Relaxed structures: Pm-3m FeNi3(100) on Pm-3m KNiF3(100)

5 cells of FeNi3(100) on 2 of KNiF3(100), with [02-1] along [001]; the film is strained by +1.4% and +1.4% in the plane and −1.6% along its normal. The learned potential PET-MAD placed the film on the substrate, for up to three pairs of terminations. DFT then relaxed up to 6 Å on each side of the interface, with the rest of the substrate held and the rest of the film rigid, and the same atoms of each slab alone.

The interface (60 F, 20 Fe, 20 K and 80 Ni atoms), relaxed in r2SCAN+rVV10:
180
Lattice="5.62 5.62 0 -5.62 5.62 0 0 0 46.08" pbc="T T F"
F -2.811 2.811 6.815
F 2.809 2.811 6.815
F -0.003 5.622 6.814
F 5.616 5.622 6.814
K 0 2.812 6.9
K -2.806 5.625 6.899
K 2.814 5.625 6.899
K 0 8.432 6.9
Ni -0.001 0.001 8.786
F 1.404 1.406 8.805
Ni -2.81 2.811 8.787
Ni 2.81 2.811 8.787
F -4.216 4.216 8.803
F -1.405 4.215 8.806
F 1.404 4.216 8.803
F 4.215 4.215 8.806
Ni -0.001 5.621 8.786
F -1.407 7.025 8.805
F 1.404 7.026 8.805
F 4.213 7.024 8.805
F -0.001 0.001 10.772
F -2.812 2.811 10.774
K -0.002 2.811 10.789
F 2.808 2.811 10.774
K -2.812 5.622 10.787
F 0 5.621 10.772
K 2.808 5.622 10.787
K -0.002 8.431 10.789
Ni 0 0 12.752
F -1.405 1.405 12.752
F 1.405 1.405 12.752
Ni -2.81 2.81 12.752
Ni 2.81 2.81 12.752
F -4.215 4.215 12.752
F -1.405 4.215 12.752
F 1.405 4.215 12.752
F 4.215 4.215 12.752
Ni 0 5.62 12.752
F -1.405 7.025 12.752
F 1.405 7.025 12.752
F 0 0 14.739
F -2.81 2.81 14.739
K 0 2.81 14.739
F 2.81 2.81 14.739
K -2.81 5.62 14.739
F 0 5.62 14.739
K 2.81 5.62 14.739
K 0 8.43 14.739
Ni 0 0 16.725
F -1.405 1.405 16.725
F 1.405 1.405 16.725
Ni -2.81 2.81 16.725
Ni 2.81 2.81 16.725
F -4.215 4.215 16.725
F -1.405 4.215 16.725
F 1.405 4.215 16.725
F 4.215 4.215 16.725
Ni 0 5.62 16.725
F -1.405 7.025 16.725
F 1.405 7.025 16.725
F 0 0 18.712
F -2.81 2.81 18.712
K 0 2.81 18.712
F 2.81 2.81 18.712
K -2.81 5.62 18.712
F 0 5.62 18.712
K 2.81 5.62 18.712
K 0 8.43 18.712
Ni -0.002 0.002 20.711
F -1.399 1.408 20.682
Ni -2.811 2.811 20.695
Ni 2.809 2.811 20.709
F -1.408 4.224 20.685
F 1.401 4.213 20.698
F 4.211 4.219 20.698
Ni -0.001 5.622 20.711
F -4.213 7.023 20.698
F -1.404 7.03 20.698
F 1.405 7.019 20.684
F 1.396 9.835 20.687
K -0.027 2.813 22.619
K -2.811 5.598 22.62
K 2.809 5.646 22.621
K 0.024 8.435 22.622
F -0.005 0.005 22.717
F 2.807 2.812 22.712
F -0.003 5.624 22.717
F 2.807 8.429 22.675
F 1.057 1.755 24.733
F -1.112 3.909 24.749
F 1.744 4.562 24.732
F -1.756 6.688 24.732
F -1.069 9.495 24.731
Ni -0.006 0.005 24.806
Ni -2.815 2.815 24.769
Ni 2.804 2.815 24.75
F -3.909 4.519 24.753
Ni -0.006 5.624 24.806
F 3.897 6.73 24.753
F 1.1 7.342 24.755
Fe 0.67 1.754 26.806
Ni -0.571 4.019 26.85
Fe 1.742 4.949 26.806
Ni -4.021 5.062 26.847
Ni 4.004 6.188 26.85
Fe -1.753 6.303 26.806
Ni 0.556 7.236 26.848
Fe -0.685 9.499 26.806
Fe -2.814 2.816 27.081
Ni 2.803 2.816 27.137
Ni -1.077 2.263 28.566
Ni 1.077 3.399 28.622
Ni 3.385 4.542 28.623
Ni -2.264 4.557 28.566
Ni -0.007 5.627 28.578
Ni 5.613 5.626 28.578
Ni -3.401 6.71 28.622
Ni 2.249 6.696 28.566
Ni -1.092 7.853 28.622
Ni 1.063 8.989 28.566
Fe 0.551 1.686 30.325
Ni 2.802 2.816 30.314
Ni -0.586 3.948 30.322
Ni -3.949 5.048 30.322
Fe 1.671 5.068 30.325
Fe -1.687 6.185 30.325
Ni 3.933 6.205 30.322
Ni 0.57 7.306 30.322
Fe 2.802 8.437 30.278
Fe -0.566 9.567 30.325
Ni -1.132 2.255 32.04
Ni 1.116 3.379 32.04
Ni -2.256 4.503 32.04
Ni 3.364 4.503 32.04
Ni -0.008 5.627 32.04
Ni 5.612 5.627 32.04
Ni -3.38 6.751 32.04
Ni 2.24 6.751 32.04
Ni -1.132 7.875 32.04
Ni 1.116 8.999 32.04
Fe 0.554 1.693 33.765
Ni 2.802 2.817 33.765
Ni -0.57 3.941 33.765
Ni -3.942 5.065 33.765
Fe 1.678 5.065 33.765
Fe -1.694 6.189 33.765
Ni 3.926 6.189 33.765
Ni 0.554 7.313 33.765
Fe 2.802 8.437 33.765
Fe -0.57 9.561 33.765
Ni -1.132 2.255 35.49
Ni 1.116 3.379 35.49
Ni -2.256 4.503 35.49
Ni 3.364 4.503 35.49
Ni -0.008 5.627 35.49
Ni 5.612 5.627 35.49
Ni -3.38 6.751 35.49
Ni 2.24 6.751 35.49
Ni -1.132 7.875 35.49
Ni 1.116 8.999 35.49
Fe 0.554 1.693 37.215
Ni 2.802 2.817 37.215
Ni -0.57 3.941 37.215
Ni -3.942 5.065 37.215
Fe 1.678 5.065 37.215
Fe -1.694 6.189 37.215
Ni 3.926 6.189 37.215
Ni 0.554 7.313 37.215
Fe 2.802 8.437 37.215
Fe -0.57 9.561 37.215
Ni -1.132 2.255 38.94
Ni 1.116 3.379 38.94
Ni -2.256 4.503 38.94
Ni 3.364 4.503 38.94
Ni -0.008 5.627 38.94
Ni 5.612 5.627 38.94
Ni -3.38 6.751 38.94
Ni 2.24 6.751 38.94
Ni -1.132 7.875 38.94
Ni 1.116 8.999 38.94

The strained slab of Pm-3m FeNi3(100) alone (20 Fe and 60 Ni atoms), relaxed in r2SCAN+rVV10:
80
Lattice="5.62 5.62 0 -5.62 5.62 0 0 0 25.6" pbc="T T F"
Fe 0.542 1.706 6.756
Fe -2.83 2.83 6.756
Fe 1.666 5.078 6.756
Fe -1.706 6.202 6.756
Fe -0.582 9.574 6.756
Ni 2.79 2.83 6.851
Ni -0.582 3.954 6.851
Ni -3.954 5.078 6.851
Ni 3.914 6.202 6.851
Ni 0.542 7.326 6.851
Ni -0.02 0.02 8.491
Ni -1.144 2.268 8.491
Ni 1.104 3.392 8.491
Ni -2.268 4.516 8.491
Ni 3.352 4.516 8.491
Ni -0.02 5.64 8.491
Ni -3.392 6.764 8.491
Ni 2.228 6.764 8.491
Ni -1.144 7.888 8.491
Ni 1.104 9.012 8.491
Fe 0.542 1.706 10.21
Fe -2.83 2.83 10.21
Ni 2.79 2.83 10.223
Ni -0.582 3.954 10.223
Ni -3.954 5.078 10.223
Fe 1.666 5.078 10.21
Fe -1.706 6.202 10.21
Ni 3.914 6.202 10.223
Ni 0.542 7.326 10.223
Fe -0.582 9.574 10.21
Ni -0.02 0.02 11.938
Ni -1.144 2.268 11.938
Ni 1.104 3.392 11.938
Ni -2.268 4.516 11.938
Ni 3.352 4.516 11.938
Ni -0.02 5.64 11.938
Ni -3.392 6.764 11.938
Ni 2.228 6.764 11.938
Ni -1.144 7.888 11.938
Ni 1.104 9.012 11.938
Fe 0.542 1.706 13.663
Fe -2.83 2.83 13.663
Ni 2.79 2.83 13.663
Ni -0.582 3.954 13.663
Ni -3.954 5.078 13.663
Fe 1.666 5.078 13.663
Fe -1.706 6.202 13.663
Ni 3.914 6.202 13.663
Ni 0.542 7.326 13.663
Fe -0.582 9.574 13.663
Ni -0.02 0.02 15.387
Ni -1.144 2.268 15.387
Ni 1.104 3.392 15.387
Ni -2.268 4.516 15.387
Ni 3.352 4.516 15.387
Ni -0.02 5.64 15.387
Ni -3.392 6.764 15.387
Ni 2.228 6.764 15.387
Ni -1.144 7.888 15.387
Ni 1.104 9.012 15.387
Fe 0.542 1.706 17.112
Fe -2.83 2.83 17.112
Ni 2.79 2.83 17.112
Ni -0.582 3.954 17.112
Ni -3.954 5.078 17.112
Fe 1.666 5.078 17.112
Fe -1.706 6.202 17.112
Ni 3.914 6.202 17.112
Ni 0.542 7.326 17.112
Fe -0.582 9.574 17.112
Ni -0.02 0.02 18.837
Ni -1.144 2.268 18.837
Ni 1.104 3.392 18.837
Ni -2.268 4.516 18.837
Ni 3.352 4.516 18.837
Ni -0.02 5.64 18.837
Ni -3.392 6.764 18.837
Ni 2.228 6.764 18.837
Ni -1.144 7.888 18.837
Ni 1.104 9.012 18.837

The interface (60 F, 20 Fe, 20 K and 80 Ni atoms), relaxed in r2SCAN+rVV10:
180
Lattice="5.62 5.62 0 -5.62 5.62 0 0 0 46.08" pbc="T T F"
F -2.811 2.811 6.809
F 2.809 2.811 6.809
F -0.003 5.622 6.807
F 5.616 5.622 6.807
K 0 2.812 6.894
K -2.806 5.625 6.892
K 2.814 5.625 6.892
K 0 8.432 6.894
Ni -0.001 0.001 8.779
F 1.404 1.406 8.799
Ni -2.81 2.811 8.78
Ni 2.81 2.811 8.78
F -4.216 4.216 8.797
F -1.405 4.215 8.799
F 1.404 4.216 8.797
F 4.215 4.215 8.799
Ni -0.001 5.621 8.779
F -1.407 7.025 8.798
F 1.404 7.026 8.799
F 4.213 7.024 8.798
F -0.001 0.001 10.766
F -2.812 2.811 10.768
K -0.002 2.811 10.783
F 2.808 2.811 10.768
K -2.812 5.622 10.78
F 0 5.621 10.766
K 2.808 5.622 10.78
K -0.002 8.431 10.783
Ni 0 0 12.745
F -1.405 1.405 12.745
F 1.405 1.405 12.745
Ni -2.81 2.81 12.745
Ni 2.81 2.81 12.745
F -4.215 4.215 12.745
F -1.405 4.215 12.745
F 1.405 4.215 12.745
F 4.215 4.215 12.745
Ni 0 5.62 12.745
F -1.405 7.025 12.745
F 1.405 7.025 12.745
F 0 0 14.732
F -2.81 2.81 14.732
K 0 2.81 14.732
F 2.81 2.81 14.732
K -2.81 5.62 14.732
F 0 5.62 14.732
K 2.81 5.62 14.732
K 0 8.43 14.732
Ni 0 0 16.719
F -1.405 1.405 16.719
F 1.405 1.405 16.719
Ni -2.81 2.81 16.719
Ni 2.81 2.81 16.719
F -4.215 4.215 16.719
F -1.405 4.215 16.719
F 1.405 4.215 16.719
F 4.215 4.215 16.719
Ni 0 5.62 16.719
F -1.405 7.025 16.719
F 1.405 7.025 16.719
F 0 0 18.706
F -2.81 2.81 18.706
K 0 2.81 18.706
F 2.81 2.81 18.706
K -2.81 5.62 18.706
F 0 5.62 18.706
K 2.81 5.62 18.706
K 0 8.43 18.706
F -1.406 1.407 20.733
F 1.403 1.404 20.732
Ni -2.812 2.813 20.732
F -4.217 4.218 20.728
F -1.403 4.218 20.736
F 1.406 4.216 20.732
F 4.214 4.216 20.729
Ni 0.003 5.622 20.73
Ni 5.617 5.62 20.73
F -1.403 7.024 20.729
F 1.406 7.027 20.726
Ni -2.809 8.429 20.732
K 0 2.813 22.75
K -2.81 5.623 22.748
F -2.796 8.421 22.749
F 2.789 8.44 22.749
F 0.018 5.642 22.755
K 2.81 5.622 22.753
K 0 8.433 22.757
F -0.01 11.228 22.754
F -1.41 1.423 24.733
F 1.388 1.419 24.732
F -1.39 4.212 24.712
F 1.409 4.207 24.738
Ni -2.806 2.85 24.806
F -4.242 4.246 24.809
Ni 0.024 5.607 24.79
Ni 5.591 5.641 24.79
F -1.379 7.004 24.804
F 1.414 7.066 24.821
Ni -2.812 8.401 24.806
F -1.414 9.803 24.796
Ni 1.679 2.259 27.038
Ni -1.69 3.354 27.044
Ni -0.597 6.741 27.013
Ni 1.69 7.82 26.993
Ni -1.703 9.036 27
Ni 0.582 10.115 27.011
Ni -0.57 1.105 27.058
Ni 0.557 4.511 27.057
Ni -2.815 5.616 27.083
Ni 2.805 5.616 27.082
Ni -0.006 2.808 28.727
Ni -3.366 3.88 28.704
Fe 2.246 3.932 28.676
Fe -1.133 5.062 28.671
Ni 4.534 5.055 28.711
Fe -4.499 6.174 28.67
Ni 1.074 6.182 28.71
Fe 3.359 7.302 28.677
Ni -2.268 7.354 28.705
Fe -0.005 8.428 28.664
Ni -0.567 1.123 30.443
Ni 1.681 2.246 30.444
Ni -1.693 3.37 30.443
Ni 0.555 4.494 30.442
Ni -2.816 5.618 30.426
Ni 2.804 5.618 30.428
Ni -0.578 6.747 30.436
Ni 1.673 7.859 30.438
Ni -1.685 8.997 30.437
Ni 0.566 10.11 30.436
Ni -0.006 2.808 32.15
Ni -3.378 3.932 32.15
Fe 2.242 3.932 32.15
Fe -1.13 5.056 32.15
Ni 4.49 5.056 32.15
Fe -4.502 6.18 32.15
Ni 1.118 6.18 32.15
Ni -2.254 7.304 32.15
Fe 3.366 7.304 32.15
Fe -0.006 8.428 32.15
Ni -0.568 1.122 33.875
Ni 1.68 2.246 33.875
Ni -1.692 3.37 33.875
Ni 0.556 4.494 33.875
Ni -2.816 5.618 33.875
Ni 2.804 5.618 33.875
Ni -0.568 6.742 33.875
Ni 1.68 7.866 33.875
Ni -1.692 8.99 33.875
Ni 0.556 10.114 33.875
Ni -0.006 2.808 35.6
Ni -3.378 3.932 35.6
Fe 2.242 3.932 35.6
Fe -1.13 5.056 35.6
Ni 4.49 5.056 35.6
Fe -4.502 6.18 35.6
Ni 1.118 6.18 35.6
Ni -2.254 7.304 35.6
Fe 3.366 7.304 35.6
Fe -0.006 8.428 35.6
Ni -0.568 1.122 37.324
Ni 1.68 2.246 37.324
Ni -1.692 3.37 37.324
Ni 0.556 4.494 37.324
Ni -2.816 5.618 37.324
Ni 2.804 5.618 37.324
Ni -0.568 6.742 37.324
Ni 1.68 7.866 37.324
Ni -1.692 8.99 37.324
Ni 0.556 10.114 37.324
Ni -0.006 2.808 39.049
Ni -3.378 3.932 39.049
Fe 2.242 3.932 39.049
Fe -1.13 5.056 39.049
Ni 4.49 5.056 39.049
Fe -4.502 6.18 39.049
Ni 1.118 6.18 39.049
Ni -2.254 7.304 39.049
Fe 3.366 7.304 39.049
Fe -0.006 8.428 39.049

The strained slab of Pm-3m FeNi3(100) alone (20 Fe and 60 Ni atoms), relaxed in r2SCAN+rVV10:
80
Lattice="5.62 5.62 0 -5.62 5.62 0 0 0 25.6" pbc="T T F"
Ni -0.562 1.122 6.849
Ni 1.686 2.246 6.849
Ni -1.686 3.37 6.849
Ni 0.562 4.494 6.849
Ni -2.81 5.618 6.849
Ni 2.81 5.618 6.849
Ni -0.562 6.742 6.849
Ni 1.686 7.866 6.849
Ni -1.686 8.99 6.849
Ni 0.562 10.114 6.849
Ni 0 2.808 8.504
Ni -3.372 3.932 8.504
Fe 2.248 3.932 8.456
Fe -1.124 5.056 8.456
Ni 4.496 5.056 8.504
Fe -4.496 6.18 8.456
Ni 1.124 6.18 8.504
Ni -2.248 7.304 8.504
Fe 3.372 7.304 8.456
Fe 0 8.428 8.456
Ni -0.562 1.122 10.222
Ni 1.686 2.246 10.222
Ni -1.686 3.37 10.222
Ni 0.562 4.494 10.222
Ni -2.81 5.618 10.222
Ni 2.81 5.618 10.222
Ni -0.562 6.742 10.222
Ni 1.686 7.866 10.222
Ni -1.686 8.99 10.222
Ni 0.562 10.114 10.222
Ni 0 2.808 11.938
Ni -3.372 3.932 11.938
Fe 2.248 3.932 11.938
Fe -1.124 5.056 11.938
Ni 4.496 5.056 11.938
Fe -4.496 6.18 11.938
Ni 1.124 6.18 11.938
Ni -2.248 7.304 11.938
Fe 3.372 7.304 11.938
Fe 0 8.428 11.938
Ni -0.562 1.122 13.663
Ni 1.686 2.246 13.663
Ni -1.686 3.37 13.663
Ni 0.562 4.494 13.663
Ni -2.81 5.618 13.663
Ni 2.81 5.618 13.663
Ni -0.562 6.742 13.663
Ni 1.686 7.866 13.663
Ni -1.686 8.99 13.663
Ni 0.562 10.114 13.663
Ni 0 2.808 15.387
Ni -3.372 3.932 15.387
Fe 2.248 3.932 15.387
Fe -1.124 5.056 15.387
Ni 4.496 5.056 15.387
Fe -4.496 6.18 15.387
Ni 1.124 6.18 15.387
Ni -2.248 7.304 15.387
Fe 3.372 7.304 15.387
Fe 0 8.428 15.387
Ni -0.562 1.122 17.112
Ni 1.686 2.246 17.112
Ni -1.686 3.37 17.112
Ni 0.562 4.494 17.112
Ni -2.81 5.618 17.112
Ni 2.81 5.618 17.112
Ni -0.562 6.742 17.112
Ni 1.686 7.866 17.112
Ni -1.686 8.99 17.112
Ni 0.562 10.114 17.112
Ni 0 2.808 18.837
Ni -3.372 3.932 18.837
Fe 2.248 3.932 18.837
Fe -1.124 5.056 18.837
Ni 4.496 5.056 18.837
Fe -4.496 6.18 18.837
Ni 1.124 6.18 18.837
Ni -2.248 7.304 18.837
Fe 3.372 7.304 18.837
Fe 0 8.428 18.837

The interface (60 F, 20 Fe, 20 K and 80 Ni atoms), relaxed in r2SCAN+rVV10:
180
Lattice="5.62 5.62 0 -5.62 5.62 0 0 0 46.08" pbc="T T F"
F -1.406 1.406 6.598
F 1.404 1.408 6.6
F -4.216 4.216 6.599
F -1.406 4.218 6.601
F 1.404 4.216 6.599
F 4.214 4.218 6.601
F -1.406 7.026 6.598
F 1.404 7.028 6.6
Ni 0 0.002 6.711
Ni -2.809 2.812 6.71
Ni 2.811 2.812 6.71
Ni 0 5.622 6.711
F -0.001 0.001 8.645
F -2.811 2.811 8.645
K 0 2.815 8.589
F 2.808 2.811 8.645
K -2.807 5.622 8.587
F 0 5.621 8.645
K 2.812 5.622 8.587
K 0 8.435 8.589
Ni 0 0 10.62
F 1.404 1.407 10.611
Ni -2.809 2.809 10.621
F -4.214 4.214 10.61
F -1.405 4.214 10.612
F 1.406 4.214 10.61
Ni 0 5.62 10.62
F -1.407 7.024 10.611
F 1.404 7.026 10.611
F 4.213 7.024 10.611
Ni -2.809 8.43 10.621
F -1.405 9.833 10.612
F 0 0 12.592
F -2.81 2.81 12.592
K 0 2.81 12.592
F 2.81 2.81 12.592
K -2.81 5.62 12.592
F 0 5.62 12.592
K 2.81 5.62 12.592
K 0 8.43 12.592
Ni 0 0 14.579
F -1.405 1.405 14.579
F 1.405 1.405 14.579
Ni -2.81 2.81 14.579
Ni 2.81 2.81 14.579
F -4.215 4.215 14.579
F -1.405 4.215 14.579
F 1.405 4.215 14.579
F 4.215 4.215 14.579
Ni 0 5.62 14.579
F -1.405 7.025 14.579
F 1.405 7.025 14.579
F 0 0 16.566
F -2.81 2.81 16.566
K 0 2.81 16.566
F 2.81 2.81 16.566
K -2.81 5.62 16.566
F 0 5.62 16.566
K 2.81 5.62 16.566
K 0 8.43 16.566
Ni 0 0 18.553
F -1.405 1.405 18.553
F 1.405 1.405 18.553
Ni -2.81 2.81 18.553
Ni 2.81 2.81 18.553
F -4.215 4.215 18.553
F -1.405 4.215 18.553
F 1.405 4.215 18.553
F 4.215 4.215 18.553
Ni 0 5.62 18.553
F -1.405 7.025 18.553
F 1.405 7.025 18.553
F -2.804 2.808 20.546
K -0.001 2.811 20.524
K -2.809 5.621 20.523
F -0.005 5.624 20.547
K 2.811 5.621 20.525
F 5.612 5.621 20.547
F -2.804 8.431 20.547
K -0.001 8.431 20.523
F -1.405 1.405 22.529
F 1.403 1.406 22.505
F -1.403 4.218 22.519
F 1.403 4.218 22.505
F 4.213 4.216 22.527
F -1.406 7.029 22.526
F 1.406 7.027 22.511
F 1.404 9.835 22.501
Ni -2.81 2.812 22.557
Ni 2.805 2.812 22.558
Ni -5.618 5.619 22.558
Ni 0.002 5.623 22.557
K 0 2.813 24.372
K -2.811 5.617 24.363
K 2.807 5.619 24.375
K 0.002 8.434 24.373
F 2.774 2.818 24.544
F -5.59 5.611 24.546
F 0.022 5.622 24.545
F 2.792 8.446 24.544
Ni -3.534 3.573 27.415
Ni 2.076 3.569 27.413
Ni -4.668 5.836 27.408
Ni 0.942 5.841 27.411
Ni -0.176 2.459 27.505
Ni -1.289 4.7 27.454
Ni 4.335 4.7 27.452
Ni -2.401 6.954 27.456
Ni 3.216 6.959 27.458
Ni -0.171 8.081 27.506
Fe 2.633 5.263 29.035
Ni -0.734 0.765 29.112
Fe 1.526 1.891 29.056
Fe -1.866 3.028 29.071
Ni 0.416 4.147 29.103
Ni -2.991 5.269 29.087
Fe -0.727 6.38 29.069
Ni 1.522 7.504 29.105
Ni -1.859 8.652 29.112
Fe 0.409 9.775 29.055
Ni -0.166 2.458 30.817
Ni -3.541 3.583 30.82
Ni 2.082 3.582 30.825
Ni -1.292 4.705 30.816
Ni 4.328 4.706 30.822
Ni -4.662 5.831 30.822
Ni 0.96 5.828 30.824
Ni -2.415 6.952 30.818
Ni 3.203 6.95 30.822
Ni -0.166 8.079 30.818
Ni -0.729 0.772 32.532
Fe 1.519 1.896 32.532
Fe -1.853 3.02 32.532
Ni 0.395 4.144 32.532
Ni -2.977 5.268 32.532
Fe 2.643 5.268 32.532
Fe -0.729 6.392 32.532
Ni 1.519 7.516 32.532
Ni -1.853 8.64 32.532
Fe 0.395 9.764 32.532
Ni -0.167 2.458 34.257
Ni -3.539 3.582 34.257
Ni 2.081 3.582 34.257
Ni -1.291 4.706 34.257
Ni 4.329 4.706 34.257
Ni -4.663 5.83 34.257
Ni 0.957 5.83 34.257
Ni -2.415 6.954 34.257
Ni 3.205 6.954 34.257
Ni -0.167 8.078 34.257
Ni -0.729 0.772 35.982
Fe 1.519 1.896 35.982
Fe -1.853 3.02 35.982
Ni 0.395 4.144 35.982
Ni -2.977 5.268 35.982
Fe 2.643 5.268 35.982
Fe -0.729 6.392 35.982
Ni 1.519 7.516 35.982
Ni -1.853 8.64 35.982
Fe 0.395 9.764 35.982
Ni -0.167 2.458 37.707
Ni -3.539 3.582 37.707
Ni 2.081 3.582 37.707
Ni -1.291 4.706 37.707
Ni 4.329 4.706 37.707
Ni -4.663 5.83 37.707
Ni 0.957 5.83 37.707
Ni -2.415 6.954 37.707
Ni 3.205 6.954 37.707
Ni -0.167 8.078 37.707
Ni -0.729 0.772 39.432
Fe 1.519 1.896 39.432
Fe -1.853 3.02 39.432
Ni 0.395 4.144 39.432
Ni -2.977 5.268 39.432
Fe 2.643 5.268 39.432
Fe -0.729 6.392 39.432
Ni 1.519 7.516 39.432
Ni -1.853 8.64 39.432
Fe 0.395 9.764 39.432
